Relaxed structures from a DFT study of an adatom of O on free-standing monolayer 2H-MoTe2

They can include metastable forms and reference structures, such as a clean host or a free molecule. Learned potentials proposed many of the starting structures, and made any amorphous part.

A slab (Mo36OTe72, charge +2), relaxed in HSE06:
109
Lattice="21.0747 0 0 -10.5374 18.2512 0 0 0 20" pbc="T T F"
Te 10.512 2.041 8.082
Te 14.026 2.039 8.082
Te 17.55 2.054 8.121
Te -1.762 5.078 8.122
Te 5.256 5.067 8.149
Te 8.757 5.082 8.111
Te 12.262 5.085 8.08
Te 15.78 5.094 8.076
Te -3.509 8.122 8.09
Te 0.014 8.097 8.122
Te 3.519 8.098 8.145
Te 7.02 8.117 8.14
Te 10.52 8.136 8.127
Te 14.027 8.125 8.083
Te 1.771 11.144 8.126
Te -5.277 11.159 8.129
Te -1.745 11.151 8.099
Te 12.284 11.187 8.15
Te -6.999 14.204 8.121
Te 0.011 14.185 8.101
Te 3.533 14.195 8.135
Te -1.737 17.232 8.087
Te 1.739 17.232 8.078
Te 5.238 17.233 8.106
Te -0.02 1.998 8.196
Te 3.498 1.998 8.201
Te 6.984 2.024 8.184
Te 1.759 4.997 8.232
Te 5.295 11.162 8.158
Te 8.8 11.193 8.187
Te -3.525 14.213 8.183
Te 7.039 14.209 8.159
Te -5.237 17.218 8.153
Te 10.561 14.253 8.272
Te 8.772 17.25 8.284
Te -8.785 17.265 8.602
Mo 10.539 0.011 9.877
Mo 14.009 -0.001 9.874
Mo 17.438 0.043 9.935
Mo 8.791 3.058 9.902
Mo 12.269 3.054 9.867
Mo 15.774 3.077 9.875
Mo 19.293 3.076 9.944
Mo -0.032 6.093 9.935
Mo 7.02 6.084 9.93
Mo 10.525 6.092 9.894
Mo 14.02 6.099 9.87
Mo 17.532 6.1 9.88
Mo -1.752 9.13 9.894
Mo 1.757 9.119 9.921
Mo 5.272 9.126 9.937
Mo 8.769 9.137 9.935
Mo 12.305 9.145 9.911
Mo 15.792 9.103 9.882
Mo -3.492 12.141 9.909
Mo -7.025 12.201 9.941
Mo 0.001 12.164 9.901
Mo 3.515 12.167 9.923
Mo -1.708 15.23 9.906
Mo 1.752 15.218 9.892
Mo 5.285 15.224 9.939
Mo -3.458 18.185 9.927
Mo 1.724 2.945 10.041
Mo 5.214 3.074 9.974
Mo 3.539 6.088 9.956
Mo 7.032 12.213 9.967
Mo 10.579 12.177 9.993
Mo -5.314 15.205 9.996
Mo 8.706 15.166 10.048
Mo 3.783 0.065 10.062
Mo -8.613 14.935 10.103
Mo 20.839 0.201 10.195
Te 7.049 2.029 11.683
Te 10.544 2.037 11.677
Te 14.014 2.046 11.654
Te 17.479 2.091 11.704
Te -1.817 5.13 11.711
Te 1.744 5.088 11.726
Te 8.791 5.073 11.703
Te 12.282 5.071 11.668
Te 15.767 5.095 11.666
Te -3.519 8.114 11.675
Te -0.011 8.126 11.711
Te 3.508 8.125 11.731
Te 7.024 8.11 11.727
Te 10.542 8.103 11.696
Te 14.05 8.094 11.686
Te -5.239 11.098 11.685
Te -1.738 11.139 11.701
Te 8.781 11.146 11.744
Te 12.321 11.118 11.743
Te 1.751 11.153 11.704
Te 5.258 11.152 11.727
Te -3.447 14.172 11.691
Te 0.025 14.187 11.696
Te 3.491 14.204 11.698
Te -1.673 17.233 11.713
Te 1.739 17.247 11.678
Te 5.162 17.263 11.718
O -9.907 17.543 11.663
Te 3.537 2.056 11.849
Te 5.283 5.097 11.759
Te 6.945 14.177 11.814
Te 10.526 14.198 11.848
Te -5.037 17.212 11.848
Te 8.494 17.264 11.809
Te -0.123 2.22 11.893
Te -6.871 14.003 11.905
Te -8.117 16.914 11.924

A slab (Mo36OTe72, charge +2), relaxed in HSE06:
109
Lattice="21.0747 0 0 -10.5374 18.2512 0 0 0 20" pbc="T T F"
Te 0.015 2.057 7.417
Te 17.553 2.059 7.412
Te 7.003 14.175 7.419
Te 10.561 14.172 7.41
Te -8.748 17.235 7.418
Te 5.24 17.23 7.422
Te 3.51 2.025 7.481
Te 7.028 2.03 7.467
Te 10.535 2.026 7.468
Te 14.049 2.026 7.474
Te -1.755 5.064 7.483
Te 1.763 5.084 7.457
Te 5.273 5.071 7.467
Te 8.777 5.065 7.463
Te 12.288 5.072 7.468
Te 15.803 5.076 7.464
Te -3.513 8.118 7.466
Te 0.003 8.115 7.468
Te 3.508 8.11 7.466
Te 7.022 8.109 7.468
Te 10.538 8.104 7.467
Te 14.049 8.11 7.468
Te -5.263 11.15 7.465
Te 5.265 11.144 7.466
Te 12.297 11.147 7.466
Te -1.759 11.151 7.47
Te 1.753 11.155 7.469
Te 8.78 11.152 7.47
Te -7.027 14.198 7.482
Te -3.509 14.196 7.469
Te 0 14.192 7.47
Te 3.51 14.195 7.475
Te -5.252 17.237 7.457
Te -1.759 17.233 7.467
Te 1.745 17.238 7.464
Te 8.781 17.237 7.518
Mo 0.104 0.06 9.22
Mo 17.455 0.072 9.22
Mo 15.828 3.039 9.249
Mo 19.319 2.99 9.243
Mo 1.729 3.062 9.248
Mo 7.016 12.19 9.249
Mo 10.54 12.19 9.248
Mo 8.789 15.076 9.217
Mo 5.292 15.221 9.248
Mo 12.251 15.233 9.243
Mo -7.02 18.215 9.248
Mo 7.028 0.003 9.259
Mo 5.274 3.045 9.256
Mo 8.786 3.044 9.26
Mo 12.291 3.047 9.257
Mo 0.015 6.085 9.256
Mo 3.517 6.083 9.259
Mo 7.032 6.086 9.259
Mo 10.524 6.077 9.26
Mo 14.05 6.081 9.259
Mo 17.55 6.094 9.256
Mo -1.754 9.123 9.261
Mo 1.759 9.131 9.261
Mo 5.261 9.12 9.26
Mo 8.785 9.121 9.256
Mo 12.292 9.124 9.259
Mo 15.802 9.125 9.26
Mo -3.513 12.169 9.261
Mo -0.005 12.164 9.262
Mo 3.518 12.161 9.258
Mo 14.054 12.152 9.256
Mo -5.261 15.222 9.257
Mo -1.751 15.207 9.261
Mo 1.754 15.22 9.259
Mo -0.008 18.247 9.26
Mo 3.521 18.226 9.25
Te 8.777 17.23 10.78
Te 3.503 2.022 11.022
Te 14.056 2.023 11.032
Te -1.755 5.05 11.022
Te 5.272 5.068 11.05
Te 15.807 5.066 11.048
Te 7.024 8.112 11.05
Te 5.273 11.152 11.047
Te 8.781 11.16 11.033
Te 12.289 11.156 11.044
Te -7.04 14.205 11.023
Te 3.522 14.201 11.036
Te 0.009 2.032 11.06
Te 7.025 2.03 11.051
Te 10.538 2.026 11.051
Te 17.56 2.033 11.066
Te 1.76 5.074 11.054
Te 8.777 5.066 11.057
Te 12.29 5.07 11.05
Te -3.513 8.113 11.054
Te 0.003 8.109 11.051
Te 3.509 8.109 11.054
Te 10.536 8.107 11.05
Te 14.048 8.109 11.052
Te -5.267 11.152 11.055
Te -1.76 11.15 11.054
Te 1.756 11.156 11.053
Te -3.513 14.198 11.051
Te 0.003 14.194 11.052
Te 7.026 14.193 11.062
Te 10.54 14.192 11.066
Te -8.773 17.242 11.059
Te -5.262 17.239 11.054
Te -1.76 17.235 11.054
Te 1.755 17.241 11.051
Te 5.266 17.239 11.061
O 8.745 17.195 12.59

A slab (Mo36OTe72, charge +1, net moment 1 μB), relaxed in HSE06:
109
Lattice="21.0747 0 0 -10.5374 18.2512 0 0 0 20" pbc="T T F"
Te 0.011 2.056 7.411
Te 17.551 2.057 7.409
Te 1.76 5.08 7.447
Te 15.802 5.081 7.446
Te 7.005 14.174 7.409
Te 10.559 14.174 7.407
Te -8.752 17.233 7.416
Te -5.254 17.238 7.445
Te 1.741 17.237 7.445
Te 5.239 17.233 7.414
Te 3.511 2.025 7.471
Te 7.026 2.028 7.454
Te 10.536 2.028 7.453
Te 14.052 2.025 7.471
Te -1.756 5.066 7.472
Te 5.272 5.071 7.455
Te 8.781 5.064 7.456
Te 12.29 5.071 7.455
Te -3.514 8.116 7.456
Te 0.002 8.116 7.456
Te 3.51 8.11 7.459
Te 7.024 8.107 7.454
Te 10.538 8.108 7.453
Te 14.052 8.11 7.459
Te 5.263 11.146 7.455
Te 12.299 11.146 7.454
Te -5.263 11.153 7.452
Te -1.756 11.153 7.462
Te 1.751 11.153 7.453
Te 8.781 11.153 7.461
Te -7.023 14.198 7.47
Te -3.511 14.195 7.456
Te -0.001 14.195 7.457
Te 3.512 14.198 7.47
Te -1.756 17.235 7.462
Te 8.78 17.235 7.509
Mo 7.024 0.003 9.246
Mo 10.539 0.003 9.246
Mo 0.097 0.06 9.214
Mo 17.463 0.062 9.212
Mo 5.277 3.046 9.244
Mo 8.781 3.037 9.246
Mo 12.286 3.047 9.243
Mo 19.318 2.997 9.232
Mo 1.732 3.058 9.238
Mo 15.831 3.059 9.237
Mo 0.015 6.09 9.244
Mo 3.513 6.078 9.246
Mo 7.031 6.084 9.246
Mo 10.532 6.085 9.246
Mo 14.05 6.079 9.245
Mo 17.547 6.09 9.243
Mo -5.27 9.132 9.247
Mo -1.756 9.121 9.248
Mo 1.757 9.132 9.247
Mo 5.27 9.122 9.246
Mo 8.781 9.119 9.243
Mo 12.293 9.122 9.245
Mo -3.515 12.17 9.248
Mo 0.003 12.169 9.248
Mo 3.509 12.155 9.245
Mo 7.015 12.187 9.237
Mo 10.547 12.187 9.237
Mo 14.054 12.155 9.244
Mo 8.783 15.081 9.211
Mo -5.259 15.225 9.245
Mo -1.756 15.203 9.248
Mo 1.747 15.225 9.245
Mo 5.303 15.226 9.234
Mo 12.26 15.224 9.234
Mo -7.019 18.218 9.238
Mo 3.507 18.217 9.237
Te 8.78 17.23 10.781
Te 0.005 2.035 11.047
Te 3.506 2.023 11.011
Te 7.024 2.028 11.038
Te 10.539 2.028 11.038
Te 14.057 2.023 11.01
Te 17.556 2.035 11.048
Te -1.757 5.053 11.009
Te 1.757 5.073 11.04
Te 5.272 5.069 11.036
Te 8.782 5.065 11.036
Te 12.291 5.069 11.035
Te 15.805 5.072 11.04
Te -3.514 8.112 11.037
Te 0.002 8.112 11.037
Te 3.512 8.109 11.034
Te 7.026 8.11 11.037
Te 10.537 8.11 11.037
Te 14.051 8.109 11.034
Te -5.267 11.155 11.041
Te -1.756 11.152 11.034
Te 1.755 11.155 11.042
Te 5.27 11.153 11.032
Te 8.781 11.159 11.018
Te 12.293 11.153 11.031
Te -7.034 14.203 11.013
Te -3.514 14.197 11.038
Te 0.002 14.197 11.038
Te 3.522 14.204 11.013
Te -8.773 17.239 11.045
Te -5.262 17.24 11.042
Te -1.756 17.237 11.033
Te 1.75 17.24 11.043
Te 5.261 17.241 11.045
Te 7.023 14.19 11.05
Te 10.54 14.19 11.051
O 8.777 17.203 12.593

A slab (Mo36OTe72, charge +1, net moment 1 μB), relaxed in HSE06:
109
Lattice="21.0747 0 0 -10.5374 18.2512 0 0 0 20" pbc="T T F"
Te 10.512 2.035 8.074
Te 14.026 2.033 8.071
Te 17.55 2.042 8.126
Te -1.759 5.086 8.095
Te 5.255 5.056 8.139
Te 8.757 5.075 8.101
Te 12.266 5.082 8.084
Te 15.786 5.085 8.065
Te -3.506 8.117 8.087
Te 0.019 8.094 8.106
Te 3.521 8.092 8.129
Te 7.021 8.11 8.139
Te 10.52 8.129 8.107
Te 14.032 8.122 8.073
Te -5.258 11.145 8.09
Te -1.739 11.146 8.084
Te 1.776 11.14 8.118
Te 5.294 11.156 8.136
Te 8.792 11.178 8.149
Te -6.995 14.187 8.118
Te 0.014 14.181 8.085
Te 3.534 14.189 8.114
Te -5.245 17.219 8.138
Te -1.74 17.227 8.076
Te 1.743 17.228 8.079
Te 5.237 17.227 8.087
Te -0.022 2 8.196
Te 3.498 1.986 8.193
Te 6.985 2.021 8.174
Te 1.76 4.997 8.218
Te 12.285 11.181 8.157
Te -3.521 14.203 8.166
Te 7.056 14.212 8.167
Te 10.566 14.234 8.221
Te 8.771 17.259 8.236
Te -8.806 17.266 8.579
Mo 10.533 0.007 9.868
Mo 14.023 0 9.866
Mo 17.45 0 9.921
Mo 12.271 3.04 9.86
Mo -1.776 3.108 9.925
Mo 8.793 3.054 9.893
Mo 15.763 3.072 9.866
Mo -0.035 6.094 9.919
Mo 3.54 6.088 9.943
Mo 7.02 6.069 9.919
Mo 10.516 6.093 9.884
Mo 14.037 6.098 9.86
Mo 17.541 6.087 9.868
Mo -1.739 9.128 9.88
Mo 1.762 9.108 9.907
Mo 5.263 9.127 9.922
Mo 8.781 9.139 9.92
Mo 12.297 9.115 9.895
Mo 15.794 9.115 9.868
Mo -3.493 12.121 9.89
Mo -6.97 12.167 9.915
Mo 0.002 12.164 9.886
Mo 3.526 12.168 9.907
Mo 7.037 12.18 9.945
Mo -1.704 15.221 9.89
Mo 1.757 15.201 9.879
Mo 5.267 15.227 9.92
Mo -3.461 18.184 9.913
Mo 1.735 2.951 10.025
Mo 5.215 3.064 9.964
Mo 10.526 12.183 9.966
Mo -5.3 15.211 9.967
Mo 8.761 15.201 10.018
Mo 3.757 0.044 10.052
Mo 12.422 14.975 10.061
Mo 20.832 0.16 10.161
Te 12.285 5.07 11.648
Te 7.048 2.021 11.672
Te 10.544 2.03 11.668
Te 14.017 2.04 11.651
Te 17.489 2.076 11.67
Te -1.81 5.133 11.707
Te 1.744 5.085 11.71
Te 5.281 5.088 11.746
Te 8.791 5.068 11.694
Te 15.775 5.088 11.658
Te -3.516 8.112 11.652
Te -0.006 8.122 11.697
Te 3.51 8.121 11.719
Te 7.026 8.107 11.701
Te 10.541 8.102 11.689
Te 14.052 8.097 11.671
Te -5.225 11.095 11.686
Te -1.734 11.137 11.684
Te 8.777 11.139 11.739
Te 12.319 11.125 11.692
Te 1.757 11.15 11.681
Te 5.262 11.15 11.713
Te -3.454 14.164 11.665
Te 0.024 14.182 11.683
Te 3.497 14.198 11.688
Te -1.681 17.224 11.697
Te 1.743 17.24 11.657
Te 5.17 17.251 11.71
Te 3.531 2.04 11.834
Te -0.128 2.209 11.841
Te -6.885 14.019 11.842
Te 6.973 14.184 11.76
Te 10.538 14.185 11.818
Te -5.055 17.205 11.821
Te 8.529 17.26 11.8
O -9.886 17.741 11.828
Te -8.177 16.916 11.935

A slab (Mo36OTe72), relaxed in HSE06:
109
Lattice="21.0747 0 0 -10.5374 18.2512 0 0 0 20" pbc="T T F"
Te 7.027 2.028 7.444
Te 10.537 2.028 7.443
Te 0.011 2.053 7.406
Te 17.553 2.054 7.405
Te 1.761 5.08 7.438
Te 5.271 5.071 7.444
Te 12.293 5.071 7.444
Te 15.803 5.081 7.437
Te -3.511 8.114 7.445
Te 0 8.114 7.445
Te 7.025 8.11 7.444
Te 10.538 8.11 7.445
Te 5.262 11.145 7.439
Te 12.302 11.145 7.439
Te -5.266 11.153 7.446
Te 1.754 11.153 7.445
Te -3.51 14.193 7.445
Te -0.001 14.193 7.445
Te 7.009 14.174 7.406
Te 10.556 14.174 7.408
Te -8.753 17.232 7.407
Te -5.257 17.235 7.438
Te 1.745 17.234 7.437
Te 5.242 17.232 7.405
Te 3.51 2.026 7.466
Te 14.054 2.026 7.467
Te -1.755 5.066 7.468
Te 8.782 5.07 7.459
Te 3.512 8.112 7.46
Te 14.052 8.112 7.46
Te -1.755 11.153 7.461
Te 8.782 11.157 7.467
Te -7.028 14.197 7.468
Te 3.517 14.197 7.468
Te -1.755 17.236 7.459
Te 8.783 17.236 7.506
Mo 7.018 0.005 9.236
Mo 10.547 0.006 9.236
Mo 0.101 0.057 9.209
Mo 17.463 0.058 9.207
Mo 5.281 3.049 9.235
Mo 8.782 3.031 9.237
Mo 12.282 3.049 9.234
Mo 19.319 2.998 9.225
Mo 1.728 3.061 9.229
Mo 15.836 3.062 9.229
Mo 0.019 6.092 9.235
Mo 3.514 6.073 9.237
Mo 7.017 6.089 9.237
Mo 10.547 6.088 9.237
Mo 14.05 6.073 9.236
Mo 17.545 6.092 9.235
Mo -5.258 9.131 9.238
Mo -1.755 9.115 9.239
Mo 1.746 9.132 9.239
Mo 5.279 9.13 9.237
Mo 8.781 9.111 9.235
Mo 12.286 9.13 9.237
Mo 3.515 12.147 9.236
Mo 14.049 12.149 9.236
Mo -3.52 12.172 9.239
Mo 0.01 12.172 9.239
Mo 6.995 12.183 9.23
Mo 10.569 12.181 9.23
Mo 8.782 15.094 9.209
Mo -5.253 15.22 9.235
Mo -1.756 15.197 9.238
Mo 1.741 15.221 9.235
Mo 5.307 15.231 9.225
Mo 12.258 15.23 9.226
Mo -7.021 18.217 9.229
Mo 3.51 18.215 9.229
Te 8.781 17.238 10.779
Te 0.006 2.034 11.039
Te 3.506 2.024 10.997
Te 7.025 2.028 11.028
Te 10.539 2.029 11.028
Te 14.058 2.023 10.995
Te 17.557 2.034 11.038
Te -1.756 5.055 10.996
Te 1.758 5.073 11.031
Te 5.27 5.069 11.029
Te 8.782 5.069 11.016
Te 12.294 5.068 11.028
Te 15.805 5.073 11.031
Te -3.511 8.111 11.031
Te 0 8.111 11.031
Te 3.513 8.111 11.015
Te 7.027 8.111 11.029
Te 10.537 8.112 11.029
Te 14.051 8.111 11.016
Te 12.297 11.15 11.031
Te -5.268 11.154 11.03
Te -1.755 11.153 11.017
Te 1.757 11.154 11.031
Te 5.267 11.15 11.031
Te 8.781 11.161 10.998
Te -7.036 14.202 10.999
Te -3.513 14.195 11.03
Te 0.002 14.195 11.03
Te 3.526 14.203 10.997
Te 7.023 14.187 11.039
Te 10.541 14.187 11.038
Te -8.771 17.239 11.038
Te -5.264 17.237 11.031
Te -1.755 17.237 11.015
Te 1.753 17.237 11.031
Te 5.261 17.239 11.038
O 8.777 17.24 12.595

A slab (Mo36OTe72), relaxed in HSE06:
109
Lattice="21.0747 0 0 -10.5374 18.2512 0 0 0 20" pbc="T T F"
Te 10.512 2.035 8.073
Te 14.027 2.033 8.062
Te 17.553 2.032 8.133
Te -1.759 5.096 8.08
Te 5.25 5.055 8.137
Te 8.755 5.075 8.099
Te 12.267 5.084 8.091
Te 15.789 5.085 8.062
Te -3.509 8.121 8.09
Te 0.017 8.098 8.099
Te 3.518 8.093 8.123
Te 7.019 8.114 8.149
Te 10.518 8.129 8.1
Te 14.03 8.129 8.073
Te -5.255 11.146 8.075
Te -1.741 11.149 8.079
Te 1.774 11.142 8.122
Te 5.287 11.157 8.123
Te 8.784 11.175 8.137
Te -7.007 14.188 8.131
Te 0.011 14.182 8.079
Te 3.532 14.186 8.099
Te -5.255 17.224 8.131
Te -1.744 17.227 8.075
Te 1.749 17.227 8.09
Te 5.244 17.225 8.08
Te -0.027 2.007 8.193
Te 3.493 1.981 8.189
Te 6.983 2.023 8.174
Te 1.757 5.005 8.212
Te 12.276 11.191 8.174
Te -3.526 14.202 8.162
Te 7.082 14.226 8.212
Te 10.568 14.234 8.189
Te 8.786 17.27 8.192
Te -8.827 17.262 8.557
Mo 10.527 0.009 9.866
Mo 14.039 0.012 9.864
Mo 12.273 3.033 9.858
Mo -1.772 3.131 9.912
Mo 8.795 3.057 9.892
Mo 15.753 3.071 9.86
Mo -0.042 6.1 9.912
Mo 3.538 6.093 9.938
Mo 7.016 6.061 9.917
Mo 10.508 6.099 9.883
Mo 14.046 6.103 9.858
Mo 17.545 6.085 9.864
Mo -1.736 9.133 9.876
Mo 1.759 9.104 9.903
Mo 5.248 9.137 9.918
Mo 8.795 9.143 9.917
Mo 12.286 9.105 9.892
Mo 15.792 9.128 9.866
Mo -3.497 12.116 9.885
Mo 7.029 12.139 9.939
Mo -6.946 12.159 9.908
Mo -0.005 12.169 9.882
Mo 3.532 12.174 9.903
Mo -1.705 15.22 9.885
Mo 1.759 15.186 9.876
Mo 5.233 15.236 9.912
Mo -3.467 18.185 9.908
Mo 6.939 18.219 9.913
Mo 3.731 0.032 10.044
Mo 1.737 2.959 10.014
Mo 5.21 3.063 9.96
Mo 10.488 12.207 9.96
Mo 12.374 15.002 10.044
Mo -5.295 15.224 9.956
Mo 8.844 15.267 10.014
Mo 20.827 0.141 10.126
Te 17.498 2.064 11.644
Te 12.287 5.072 11.638
Te -3.517 8.115 11.642
Te 1.75 17.238 11.642
Te 7.043 2.02 11.666
Te 10.543 2.029 11.666
Te 14.022 2.041 11.653
Te -1.808 5.135 11.705
Te 1.738 5.086 11.701
Te 5.274 5.085 11.741
Te 8.788 5.068 11.693
Te 15.779 5.086 11.653
Te -0.008 8.123 11.693
Te 3.506 8.121 11.717
Te 7.023 8.112 11.686
Te 10.541 8.104 11.693
Te 14.051 8.104 11.666
Te -5.224 11.1 11.692
Te -1.737 11.14 11.68
Te 8.77 11.14 11.742
Te 12.308 11.14 11.666
Te 1.756 11.153 11.668
Te 5.256 11.153 11.717
Te -3.463 14.166 11.656
Te 0.02 14.184 11.679
Te 3.497 14.195 11.693
Te 7.001 14.201 11.7
Te -1.689 17.223 11.692
Te 5.185 17.248 11.705
Te 3.52 2.031 11.822
Te -0.134 2.193 11.807
Te -6.904 14.04 11.809
Te 10.538 14.186 11.823
Te -5.075 17.209 11.809
Te 8.57 17.269 11.808
Te -8.231 16.919 11.938
O -9.872 17.863 11.91

A slab (Mo36OTe72, charge -1, net moment 1 μB), relaxed in HSE06:
109
Lattice="21.0747 0 0 -10.5374 18.2512 0 0 0 20" pbc="T T F"
Te 10.5 2.031 8.086
Te 14.011 2.032 8.076
Te 17.526 2.025 8.141
Te -1.774 5.11 8.096
Te 8.736 5.065 8.122
Te 12.251 5.084 8.098
Te 15.775 5.087 8.071
Te -3.52 8.134 8.085
Te 0.011 8.117 8.099
Te 3.519 8.096 8.138
Te 10.508 8.13 8.11
Te 14.017 8.134 8.082
Te 1.781 11.148 8.119
Te -5.256 11.152 8.076
Te -1.734 11.152 8.078
Te 5.29 11.16 8.129
Te -6.996 14.2 8.146
Te 0.024 14.178 8.082
Te 3.538 14.185 8.108
Te -5.195 17.185 8.096
Te -1.721 17.216 8.085
Te 1.754 17.222 8.093
Te 5.236 17.222 8.09
Te -0.055 2.048 8.213
Te 6.968 1.999 8.189
Te 5.234 5.035 8.154
Te 1.742 5.064 8.158
Te 7.015 8.11 8.155
Te 8.783 11.182 8.15
Te 12.272 11.205 8.187
Te -3.506 14.189 8.168
Te 7.087 14.233 8.231
Te 10.572 14.259 8.208
Te 8.769 17.274 8.196
Te 3.443 1.962 8.274
Te -8.815 17.311 8.618
Mo 10.546 0.002 9.875
Mo 14.029 0.005 9.873
Mo 8.778 3.036 9.906
Mo 12.258 3.038 9.868
Mo 15.738 3.07 9.868
Mo 19.248 3.14 9.92
Mo -0.025 6.127 9.91
Mo 3.507 6.087 9.944
Mo 6.995 6.067 9.929
Mo 10.499 6.099 9.893
Mo 14.029 6.105 9.864
Mo 17.525 6.113 9.864
Mo -1.745 9.142 9.874
Mo 1.753 9.122 9.903
Mo 5.255 9.143 9.925
Mo 8.786 9.143 9.927
Mo 12.275 9.113 9.899
Mo 15.787 9.136 9.867
Mo -3.488 12.105 9.887
Mo 7.025 12.141 9.949
Mo -6.937 12.163 9.915
Mo 0.006 12.168 9.884
Mo 3.533 12.172 9.909
Mo -1.685 15.206 9.892
Mo 1.765 15.183 9.883
Mo 5.23 15.236 9.924
Mo -3.443 18.154 9.922
Mo 6.918 18.211 9.928
Mo 1.649 3.116 10.009
Mo 5.22 3.053 9.978
Mo 10.483 12.221 9.971
Mo -5.261 15.213 9.966
Mo 8.841 15.28 10.034
Mo 20.758 0.163 10.144
Mo 12.386 15.003 10.059
Mo -6.665 18.177 10.064
Te 12.276 5.075 11.647
Te -3.526 8.129 11.646
Te 7.028 1.993 11.684
Te 10.535 2.024 11.676
Te 14.007 2.041 11.658
Te 17.474 2.061 11.657
Te 5.25 5.073 11.749
Te 8.769 5.061 11.695
Te 15.77 5.093 11.653
Te -1.822 5.159 11.692
Te -0.016 8.142 11.69
Te 3.502 8.127 11.71
Te 7.016 8.111 11.698
Te 10.533 8.107 11.7
Te 14.043 8.111 11.666
Te -5.221 11.102 11.696
Te -1.73 11.139 11.681
Te 8.768 11.144 11.749
Te 1.759 11.156 11.677
Te 5.255 11.154 11.727
Te 12.308 11.152 11.669
Te -3.441 14.144 11.662
Te 0.033 14.174 11.687
Te 3.499 14.19 11.7
Te 7.001 14.204 11.711
Te -1.66 17.208 11.701
Te 1.754 17.23 11.656
Te 5.172 17.245 11.72
Te 3.444 2.014 11.765
Te -0.161 2.247 11.807
Te 1.717 5.15 11.751
Te -6.891 14.043 11.815
Te 10.544 14.202 11.834
O -9.823 17.914 11.841
Te -8.202 16.937 11.929
Te -5.001 17.158 11.874
Te 8.548 17.273 11.85

A slab (Mo36OTe72, charge -1, net moment 1 μB), relaxed in HSE06:
109
Lattice="21.0747 0 0 -10.5374 18.2512 0 0 0 20" pbc="T T F"
Te 7.004 14.194 7.446
Te 10.558 14.194 7.447
Te -8.699 17.21 7.407
Te 5.187 17.209 7.407
Te 3.518 2.009 7.508
Te 7.03 2.025 7.481
Te 10.533 2.025 7.482
Te 14.045 2.008 7.509
Te 0.004 2.052 7.481
Te 17.559 2.052 7.481
Te -1.756 5.103 7.472
Te 1.758 5.075 7.484
Te 5.268 5.068 7.485
Te 8.782 5.072 7.496
Te 12.295 5.068 7.486
Te 15.805 5.075 7.485
Te -3.514 8.117 7.486
Te 0.002 8.117 7.486
Te 3.514 8.114 7.496
Te 7.026 8.115 7.483
Te 10.537 8.115 7.483
Te 14.048 8.114 7.497
Te -5.264 11.149 7.479
Te 1.751 11.149 7.479
Te 5.261 11.15 7.475
Te 12.301 11.15 7.475
Te -1.756 11.15 7.493
Te 8.781 11.174 7.513
Te -7.02 14.19 7.512
Te -3.505 14.182 7.478
Te -0.007 14.182 7.478
Te 3.507 14.19 7.512
Te -5.233 17.222 7.47
Te -1.756 17.225 7.491
Te 1.721 17.222 7.471
Te 8.781 17.293 7.597
Mo 8.78 15.098 9.244
Mo 0.237 0.013 9.26
Mo 17.325 0.013 9.26
Mo 5.286 3.041 9.271
Mo 8.781 3.033 9.272
Mo 12.276 3.041 9.272
Mo -1.756 3.108 9.268
Mo 1.754 3.058 9.27
Mo 15.809 3.058 9.271
Mo -3.514 6.097 9.274
Mo 0.001 6.097 9.273
Mo 3.514 6.081 9.274
Mo 7.018 6.091 9.273
Mo 10.545 6.091 9.273
Mo 14.049 6.081 9.274
Mo -5.262 9.134 9.275
Mo -1.756 9.122 9.275
Mo 1.75 9.134 9.275
Mo 5.279 9.135 9.274
Mo 8.781 9.118 9.272
Mo 12.283 9.135 9.274
Mo 3.508 12.137 9.272
Mo 14.054 12.137 9.272
Mo -3.518 12.166 9.274
Mo 0.006 12.166 9.274
Mo 6.983 12.198 9.267
Mo 10.579 12.198 9.267
Mo -5.235 15.212 9.271
Mo -1.756 15.187 9.273
Mo 1.722 15.212 9.272
Mo 5.29 15.239 9.265
Mo 12.273 15.239 9.265
Mo -6.988 18.188 9.267
Mo -3.507 18.248 9.272
Mo -0.005 18.248 9.272
Mo 3.476 18.187 9.268
Te 8.781 17.295 10.771
Te 3.517 2.006 11.032
Te 14.046 2.006 11.033
Te 8.781 11.178 11.026
Te -7.026 14.194 11.028
Te 3.514 14.194 11.028
Te 0.001 2.042 11.056
Te 7.029 2.024 11.062
Te 10.534 2.024 11.063
Te 17.563 2.042 11.056
Te -1.756 5.096 11.073
Te 1.757 5.071 11.062
Te 5.268 5.066 11.06
Te 8.781 5.071 11.05
Te 12.295 5.066 11.061
Te 15.806 5.071 11.063
Te -3.514 8.115 11.064
Te 0.002 8.115 11.063
Te 3.515 8.114 11.052
Te 7.027 8.116 11.063
Te 10.535 8.116 11.063
Te 14.047 8.114 11.053
Te -5.266 11.151 11.069
Te -1.756 11.151 11.056
Te 1.753 11.151 11.069
Te 5.267 11.155 11.069
Te 12.296 11.156 11.069
Te -3.507 14.184 11.068
Te -0.005 14.184 11.069
Te 7.023 14.209 11.073
Te 10.539 14.21 11.072
Te -8.708 17.215 11.121
Te -5.238 17.224 11.071
Te -1.756 17.226 11.054
Te 1.725 17.224 11.072
Te 5.197 17.215 11.122
O 8.779 17.221 12.593
